Relaxed structures from a DFT study of C on As's site in In3AlAs4 (P-43m)

They can include metastable forms and reference structures, such as a clean host or a free molecule. Learned potentials proposed many of the starting structures, and made any amorphous part.

A periodic cell (Al6As23CIn18, charge -1), relaxed in r2SCAN+rVV10:
48
Lattice="-5.9727 -5.9727 5.9727 -5.9727 5.9727 5.9727 -5.9727 0 -11.9455" pbc="T T T"
As -7.324 -1.348 -10.531
In -8.93 -0.042 -8.903
As -7.335 1.455 -7.445
As -10.49 -1.491 -7.341
Al -11.936 -0.015 -5.967
Al -6.016 -0.048 -5.973
In -8.929 2.997 -6.012
In -9.199 -3.242 -5.781
Al -11.691 -5.726 -5.714
C -10.537 -4.573 -4.565
As -7.493 -1.519 -4.587
As -13.313 -1.489 -4.522
As -4.563 1.417 -4.533
As -10.512 1.451 -4.54
In -11.746 -3.232 -3.233
In -5.999 -2.988 -2.998
In -14.89 -0.039 -2.982
In -8.963 -0.026 -2.992
In -11.969 3.01 -2.958
In -2.957 0.036 -2.942
As -10.559 -1.518 -1.521
As -10.489 4.614 -1.485
As -4.54 -1.43 -1.428
As -16.495 -1.341 -1.351
As -7.399 1.426 -1.435
As -13.422 1.458 -1.393
Al -11.963 -0.046 -0.065
In -8.972 -3.007 -0.039
Al -5.96 0.014 0.025
In -8.957 3.026 -0.036
As -13.43 -1.371 1.44
As -7.411 -1.446 1.42
As -10.529 1.434 1.376
As -7.395 4.572 1.433
As -4.526 1.438 1.487
In -15.17 0.195 2.735
In -11.977 -2.954 2.966
In -5.971 -2.989 3.001
In -8.966 0.025 2.962
In -5.95 3.049 3.033
As -13.45 1.383 4.45
As -10.511 -1.427 4.534
As -7.39 1.437 4.541
As -7.319 -4.565 4.621
Al -11.96 0.031 5.933
In -8.938 -2.991 5.971
In -8.912 3.027 5.994
As -10.49 1.431 7.398

A periodic cell (Al6As23CIn18, charge +1), relaxed in r2SCAN+rVV10:
48
Lattice="-5.9727 -5.9727 5.9727 -5.9727 5.9727 5.9727 -5.9727 0 -11.9455" pbc="T T T"
In -9.055 -0.099 -8.85
As -7.441 1.385 -7.396
As -10.545 -1.552 -7.271
In -9.141 -3.424 -5.956
Al -6.011 -0.086 -5.969
Al -11.9 0.004 -5.925
In -8.869 3.048 -5.894
Al -12.117 -5.715 -5.717
As -7.529 -1.597 -4.661
As -4.581 1.369 -4.537
As -10.484 1.474 -4.544
In -8.894 -0.014 -3.081
In -6.034 -2.978 -3.006
In -11.887 3.077 -3
In -3.035 -0.007 -2.933
In -14.9 0.106 -2.947
In -12.175 -2.718 -2.694
As -13.233 1.473 -1.476
As -10.457 4.677 -1.529
As -10.388 -1.401 -1.405
As -4.597 -1.447 -1.426
As -7.404 1.427 -1.446
As -16.203 -0.835 -0.833
In -8.968 3.047 -0.083
In -8.943 -3.112 -0.022
Al -11.869 0.03 -0.006
Al -6.02 -0.018 0.004
C -16.213 0.692 0.686
As -7.444 -1.469 1.417
As -10.477 1.503 1.423
As -7.421 4.617 1.424
As -13.211 -1.432 1.461
As -1.5 -1.396 1.483
As -4.542 1.385 1.473
In -15.106 0.036 2.544
In -6.2 2.838 2.834
In -11.884 -3.009 3.028
In -6.014 -2.969 3.008
In -8.96 0.014 2.965
As -13.492 1.352 4.364
As -7.476 -4.496 4.571
As -10.515 -1.39 4.559
As -7.417 1.431 4.628
Al -11.998 0.051 5.891
In -9.027 -2.973 5.989
In -9.015 3.019 6.01
As -7.446 -1.416 7.405
As -10.567 1.434 7.408

A periodic cell (Al12As47CIn36, charge -1), relaxed in r2SCAN+rVV10:
96
Lattice="5.9727 11.9455 5.9727 5.9727 5.9727 -11.9455 -5.9727 11.9455 -5.9727" pbc="T T T"
In -0.008 14.955 -14.923
As 1.45 16.548 -13.432
In 3.015 8.965 -11.961
In 2.972 14.962 -11.977
Al -0.006 17.906 -11.968
In 2.988 20.901 -11.992
Al 0.002 11.942 -11.939
As 4.608 10.456 -10.501
As 1.434 13.379 -10.508
As -1.431 16.488 -10.513
As 4.542 16.495 -10.522
As 1.428 19.343 -10.536
As 4.541 22.452 -10.534
In 6.177 8.709 -9.21
In 3.017 5.962 -8.953
In 3.026 11.913 -8.978
In 5.989 14.937 -8.971
In 2.973 17.919 -8.962
In 0.001 20.89 -8.967
In 5.973 20.9 -8.968
In 2.988 23.888 -8.971
In -2.977 11.936 -8.933
In -0.034 14.917 -8.922
As 4.61 7.42 -7.46
As 7.366 10.432 -7.494
As 1.436 10.513 -7.408
As 4.556 13.373 -7.413
As 1.417 16.492 -7.389
As 7.413 16.497 -7.396
As 4.541 19.343 -7.4
As 1.425 22.459 -7.405
As 7.401 22.46 -7.403
As 4.545 25.314 -7.403
As -1.485 13.392 -7.338
Al 0.009 5.97 -5.975
In 3.027 8.945 -6.009
In -2.975 8.982 -5.984
Al -0.019 11.932 -5.983
Al 6.002 11.908 -6.029
In 2.983 14.917 -5.976
In 9.021 14.983 -5.96
Al 5.981 17.922 -5.967
In 2.967 20.886 -5.965
In 2.981 26.868 -5.966
Al -0.053 17.88 -5.949
In -3.235 14.682 -5.772
Al -5.72 12.191 -5.723
As 4.562 10.52 -4.56
C -4.57 13.348 -4.573
As 7.427 13.373 -4.587
As -1.518 16.405 -4.585
As 4.542 16.487 -4.551
As 10.602 16.569 -4.56
As 1.44 7.407 -4.543
As -1.483 10.576 -4.526
As 1.412 13.371 -4.549
As 1.386 19.344 -4.521
As 7.425 19.344 -4.548
As 4.536 22.455 -4.546
In -3.235 12.144 -3.238
In -0.014 2.993 -2.962
In 2.969 5.94 -2.951
In -0.029 8.99 -3.004
In 2.988 11.947 -3.005
In -0.043 14.929 -2.989
In 5.982 14.914 -3.009
In -2.978 17.89 -2.982
In 2.977 17.915 -2.989
In 5.981 20.894 -2.996
In 0.015 20.956 -2.928
As -1.512 13.326 -1.516
As 1.446 4.484 -1.368
As -1.428 7.404 -1.431
As 4.535 7.4 -1.421
As 1.428 10.523 -1.435
As 4.548 13.37 -1.434
As 1.414 16.48 -1.434
As 7.404 16.481 -1.439
As -1.424 19.346 -1.426
As 4.544 19.342 -1.431
As 1.417 22.542 -1.348
Al -0.005 5.948 -0.007
In 2.978 8.964 0.013
Al 5.981 11.949 0.005
Al -0.037 11.955 -0.042
In 2.98 14.927 -0.003
Al 0.008 17.922 0.006
As 1.43 7.384 1.427
As 4.551 10.524 1.438
As 1.428 13.354 1.426
As 7.399 13.372 1.448
As 4.546 16.488 1.424
As 1.429 19.365 1.426
In 3.03 11.968 3.027
In 2.982 17.927 2.979
As 4.623 13.354 4.62

A periodic cell (Al6As23CIn18, charge -1), relaxed in HSE06:
48
Lattice="-5.9727 -5.9727 5.9727 -5.9727 5.9727 5.9727 -5.9727 0 -11.9455" pbc="T T T"
As -7.323 -1.352 -10.518
In -8.936 -0.047 -8.902
As -7.342 1.448 -7.448
As -10.494 -1.493 -7.339
Al -11.938 -0.012 -5.968
Al -6.009 -0.041 -5.973
In -8.925 2.993 -6.01
In -9.201 -3.244 -5.777
Al -11.691 -5.724 -5.718
C -10.535 -4.573 -4.566
As -7.487 -1.513 -4.586
As -13.313 -1.491 -4.525
As -10.507 1.448 -4.539
As -4.557 1.422 -4.524
In -11.743 -3.239 -3.234
In -5.997 -2.984 -3
In -14.891 -0.043 -2.988
In -8.961 -0.03 -2.992
In -11.972 2.999 -2.956
In -2.955 0.026 -2.94
As -10.553 -1.517 -1.52
As -10.497 4.606 -1.488
As -4.542 -1.429 -1.425
As -16.485 -1.347 -1.353
As -13.429 1.448 -1.394
As -7.405 1.434 -1.439
Al -11.96 -0.042 -0.062
In -8.972 -3.004 -0.038
Al -5.966 0.019 0.022
In -8.96 3.028 -0.036
As -13.43 -1.371 1.435
As -7.408 -1.449 1.42
As -10.52 1.435 1.382
As -7.396 4.566 1.433
As -4.524 1.439 1.484
In -15.175 0.194 2.734
In -5.968 -2.989 3.001
In -11.978 -2.949 2.968
In -8.961 0.017 2.962
In -5.949 3.047 3.033
As -13.451 1.396 4.45
As -10.512 -1.422 4.536
As -7.396 1.44 4.54
As -7.327 -4.554 4.618
Al -11.965 0.033 5.933
In -8.941 -2.986 5.972
In -8.909 3.033 5.992
As -10.486 1.436 7.393

A periodic cell (Al6As23CIn18, net moment 1 μB), relaxed in HSE06:
48
Lattice="-5.9727 -5.9727 5.9727 -5.9727 5.9727 5.9727 -5.9727 0 -11.9455" pbc="T T T"
As -7.326 -1.348 -10.524
In -8.947 -0.052 -8.916
As -7.347 1.447 -7.453
As -10.497 -1.488 -7.339
Al -6.013 -0.05 -5.98
Al -11.936 -0.005 -5.97
In -8.925 2.983 -6.011
In -9.206 -3.261 -5.78
Al -11.69 -5.725 -5.719
C -10.539 -4.576 -4.569
As -7.494 -1.512 -4.594
As -13.309 -1.482 -4.527
As -4.563 1.417 -4.53
As -10.512 1.452 -4.546
In -11.746 -3.255 -3.241
In -14.909 -0.048 -3.001
In -8.969 -0.028 -3.002
In -11.974 2.987 -2.963
In -2.953 0.022 -2.939
As -10.56 -1.515 -1.528
As -10.503 4.606 -1.494
As -4.552 -1.426 -1.435
As -13.431 1.447 -1.396
As -7.415 1.434 -1.448
As -16.49 -1.342 -1.35
Al -11.964 -0.054 -0.066
In -8.978 -3.021 -0.043
Al -5.978 0.017 0.007
In -8.965 3.019 -0.043
As -13.434 -1.371 1.432
As -7.415 -1.445 1.412
As -10.524 1.431 1.374
As -7.401 4.57 1.425
As -4.535 1.44 1.474
In -15.181 0.186 2.728
In -11.981 -2.963 2.963
In -5.976 -2.997 2.994
In -8.958 0.016 2.964
In -11.973 2.971 2.965
In -5.954 3.045 3.027
As -13.46 1.393 4.44
As -10.517 -1.42 4.532
As -7.396 1.443 4.539
As -7.326 -4.559 4.619
Al -11.977 0.032 5.921
In -8.946 -2.994 5.967
In -8.916 3.031 5.985
As -10.495 1.438 7.384

A periodic cell (Al6As23CIn18, charge +1), relaxed in HSE06:
48
Lattice="-5.9727 -5.9727 5.9727 -5.9727 5.9727 5.9727 -5.9727 0 -11.9455" pbc="T T T"
In -9.048 -0.103 -8.852
As -7.445 1.383 -7.388
As -10.539 -1.554 -7.276
In -9.14 -3.428 -5.965
Al -6.01 -0.091 -5.965
Al -11.896 0.003 -5.928
In -8.868 3.046 -5.884
Al -12.106 -5.717 -5.717
As -7.536 -1.606 -4.664
As -4.575 1.375 -4.544
As -10.483 1.473 -4.54
In -8.89 -0.018 -3.084
In -6.036 -2.98 -3.01
In -11.884 3.077 -2.997
In -3.037 -0.002 -2.934
In -14.893 0.113 -2.941
In -5.913 2.958 -2.944
In -12.205 -2.693 -2.667
As -13.23 1.478 -1.476
As -10.455 4.676 -1.528
As -10.385 -1.397 -1.407
As -4.599 -1.446 -1.429
As -7.413 1.428 -1.444
As -16.181 -0.827 -0.82
In -8.971 3.048 -0.08
In -8.939 -3.106 -0.025
Al -11.874 0.027 -0.007
Al -6.022 -0.016 0.005
C -16.208 0.699 0.697
As -7.446 -1.466 1.421
As -10.48 1.5 1.42
As -7.428 4.627 1.417
As -13.211 -1.438 1.463
As -1.492 -1.398 1.487
As -4.533 1.382 1.47
In -15.104 0.024 2.543
In -6.241 2.802 2.799
In -6.009 -2.969 3.006
In -8.963 0.017 2.963
As -13.498 1.351 4.357
As -7.467 -4.496 4.566
As -10.512 -1.394 4.555
As -7.43 1.43 4.635
Al -11.994 0.057 5.886
In -9.02 -2.974 5.985
In -9.019 3.026 6.016
As -7.45 -1.411 7.405
As -10.56 1.431 7.414

A periodic cell (Al6As23CIn18, charge -1), relaxed in DD-RSH-CAM:
48
Lattice="-5.9727 -5.9727 5.9727 -5.9727 5.9727 5.9727 -5.9727 0 -11.9455" pbc="T T T"
As -7.319 -1.348 -10.523
In -8.934 -0.048 -8.901
As -7.338 1.447 -7.445
As -10.495 -1.49 -7.336
Al -11.938 -0.012 -5.968
Al -6.01 -0.043 -5.973
In -8.925 2.994 -6.011
In -9.202 -3.245 -5.776
Al -11.69 -5.723 -5.717
C -10.536 -4.574 -4.567
As -7.486 -1.512 -4.591
As -13.309 -1.489 -4.526
As -10.509 1.447 -4.542
As -4.56 1.419 -4.527
In -11.742 -3.24 -3.235
In -5.998 -2.984 -3
In -14.891 -0.044 -2.987
In -8.961 -0.03 -2.992
In -11.972 3 -2.956
In -2.955 0.027 -2.939
As -10.558 -1.515 -1.519
As -10.497 4.61 -1.485
As -4.545 -1.426 -1.422
As -13.427 1.448 -1.391
As -7.402 1.43 -1.436
As -16.49 -1.343 -1.349
Al -11.961 -0.043 -0.063
In -8.973 -3.004 -0.039
Al -5.965 0.019 0.023
In -8.96 3.028 -0.036
As -13.428 -1.368 1.435
As -7.406 -1.447 1.417
As -10.525 1.433 1.378
As -7.393 4.569 1.431
As -4.526 1.436 1.483
In -15.175 0.195 2.733
In -5.969 -2.989 3.002
In -11.978 -2.95 2.968
In -8.961 0.018 2.961
In -5.949 3.048 3.033
As -10.515 -1.42 4.539
As -13.45 1.39 4.451
As -7.393 1.437 4.542
As -7.323 -4.559 4.621
Al -11.965 0.034 5.933
In -8.94 -2.986 5.971
In -8.909 3.033 5.993
As -10.489 1.433 7.391

A periodic cell (Al6As23CIn18, net moment 1 μB), relaxed in DD-RSH-CAM:
48
Lattice="-5.9727 -5.9727 5.9727 -5.9727 5.9727 5.9727 -5.9727 0 -11.9455" pbc="T T T"
As -7.322 -1.344 -10.529
In -8.946 -0.052 -8.915
As -7.342 1.447 -7.45
As -10.498 -1.485 -7.335
Al -6.014 -0.051 -5.98
Al -11.936 -0.005 -5.97
In -8.925 2.983 -6.012
In -9.207 -3.262 -5.78
Al -11.689 -5.724 -5.718
C -10.54 -4.577 -4.57
As -7.494 -1.511 -4.599
As -13.305 -1.479 -4.528
As -4.566 1.413 -4.533
As -10.515 1.45 -4.549
In -11.746 -3.256 -3.243
In -14.909 -0.048 -3
In -8.97 -0.029 -3.002
In -11.975 2.989 -2.963
In -2.954 0.023 -2.938
As -10.565 -1.514 -1.527
As -10.503 4.61 -1.492
As -4.555 -1.424 -1.433
As -13.429 1.446 -1.393
As -7.412 1.43 -1.445
As -16.495 -1.338 -1.346
Al -11.965 -0.055 -0.067
In -8.979 -3.021 -0.044
Al -5.977 0.017 0.008
In -8.964 3.019 -0.043
As -13.431 -1.368 1.432
As -7.413 -1.443 1.409
As -10.528 1.428 1.37
As -7.398 4.573 1.422
As -4.537 1.437 1.473
In -15.182 0.187 2.727
In -11.981 -2.963 2.963
In -5.976 -2.997 2.995
In -8.959 0.017 2.963
In -11.973 2.971 2.964
In -5.954 3.045 3.028
As -13.459 1.388 4.441
As -10.519 -1.417 4.534
As -7.393 1.44 4.541
As -7.322 -4.564 4.623
Al -11.977 0.033 5.92
In -8.945 -2.994 5.967
In -8.916 3.031 5.985
As -10.497 1.435 7.382

A periodic cell (Al6As23CIn18, charge +1), relaxed in DD-RSH-CAM:
48
Lattice="-5.9727 -5.9727 5.9727 -5.9727 5.9727 5.9727 -5.9727 0 -11.9455" pbc="T T T"
In -9.051 -0.105 -8.85
As -7.438 1.378 -7.392
As -10.541 -1.553 -7.268
In -9.145 -3.43 -5.963
Al -6.012 -0.092 -5.964
Al -11.896 0.004 -5.927
In -8.87 3.046 -5.894
Al -12.118 -5.714 -5.715
As -7.537 -1.607 -4.671
As -4.579 1.371 -4.546
As -10.484 1.473 -4.544
In -8.889 -0.018 -3.086
In -6.037 -2.979 -3.011
In -11.882 3.079 -2.996
In -3.036 -0.004 -2.934
In -14.896 0.104 -2.943
In -5.912 2.958 -2.942
In -12.186 -2.709 -2.683
As -13.229 1.476 -1.475
As -10.454 4.684 -1.525
As -10.385 -1.396 -1.406
As -4.603 -1.444 -1.426
As -7.412 1.424 -1.44
As -16.195 -0.826 -0.819
In -8.97 3.052 -0.079
In -8.939 -3.109 -0.025
Al -11.874 0.026 -0.008
Al -6.021 -0.014 0.008
C -16.221 0.701 0.697
As -7.445 -1.464 1.417
As -10.482 1.499 1.416
As -7.419 4.628 1.419
As -13.211 -1.436 1.461
As -1.493 -1.398 1.485
As -4.537 1.383 1.474
In -15.109 0.028 2.54
In -6.214 2.828 2.824
In -6.007 -2.967 3.005
In -8.961 0.02 2.965
As -13.499 1.346 4.355
As -7.466 -4.495 4.565
As -10.514 -1.39 4.558
As -7.422 1.432 4.637
Al -11.997 0.058 5.884
In -9.022 -2.975 5.987
In -9.019 3.024 6.015
As -7.444 -1.413 7.401
As -10.563 1.425 7.411
